Relaxed crystal structures

Dy2CuS (Cmcm), relaxed in r2SCAN:
{"group": "Cmcm", "cell": {"a": 3.862, "b": 22.435, "c": 3.922}, "sites": [["Dy", "4c", 0, 0.0698, 0.25], ["Dy", "4c", 0, 0.314, 0.25], ["Cu", "4c", 0, 0.4627, 0.25], ["S", "4c", 0, 0.1925, 0.25]]}

Er2CuSe (Cmcm), relaxed in r2SCAN:
{"group": "Cmcm", "cell": {"a": 3.915, "b": 22.339, "c": 4.022}, "sites": [["Er", "4c", 0, 0.0651, 0.25], ["Er", "4c", 0, 0.3227, 0.25], ["Cu", "4c", 0, 0.4614, 0.25], ["Se", "4c", 0, 0.1937, 0.25]]}

Y2InSe (Cmcm), relaxed in r2SCAN:
{"group": "Cmcm", "cell": {"a": 4.336, "b": 22.876, "c": 4.202}, "sites": [["Y", "4c", 0, 0.0691, 0.25], ["Y", "4c", 0, 0.3177, 0.25], ["In", "4c", 0, 0.4558, 0.25], ["Se", "4c", 0, 0.193, 0.25]]}

Ho2GaSe (Cmcm), relaxed in r2SCAN:
{"group": "Cmcm", "cell": {"a": 4.204, "b": 22.061, "c": 4.001}, "sites": [["Ho", "4c", 0, 0.0651, 0.25], ["Ho", "4c", 0, 0.3228, 0.25], ["Ga", "4c", 0, 0.4604, 0.25], ["Se", "4c", 0, 0.1927, 0.25]]}

Y2SnSe (Cmcm), relaxed in r2SCAN:
{"group": "Cmcm", "cell": {"a": 4.246, "b": 22.983, "c": 4.247}, "sites": [["Y", "4c", 0, 0.0676, 0.25], ["Y", "4c", 0, 0.318, 0.25], ["Sn", "4c", 0, 0.4517, 0.25], ["Se", "4c", 0, 0.1924, 0.25]]}

Y2SiSe (Cmcm), relaxed in r2SCAN:
{"group": "Cmcm", "cell": {"a": 4.142, "b": 22.26, "c": 3.972}, "sites": [["Y", "4c", 0, 0.0639, 0.25], ["Y", "4c", 0, 0.3277, 0.25], ["Si", "4c", 0, 0.4606, 0.25], ["Se", "4c", 0, 0.1929, 0.25]]}

Er2CuS (Cmcm), relaxed in r2SCAN:
{"group": "Cmcm", "cell": {"a": 3.826, "b": 22.111, "c": 3.885}, "sites": [["Er", "4c", 0, 0.0695, 0.25], ["Er", "4c", 0, 0.3152, 0.25], ["Cu", "4c", 0, 0.4619, 0.25], ["S", "4c", 0, 0.1929, 0.25]]}
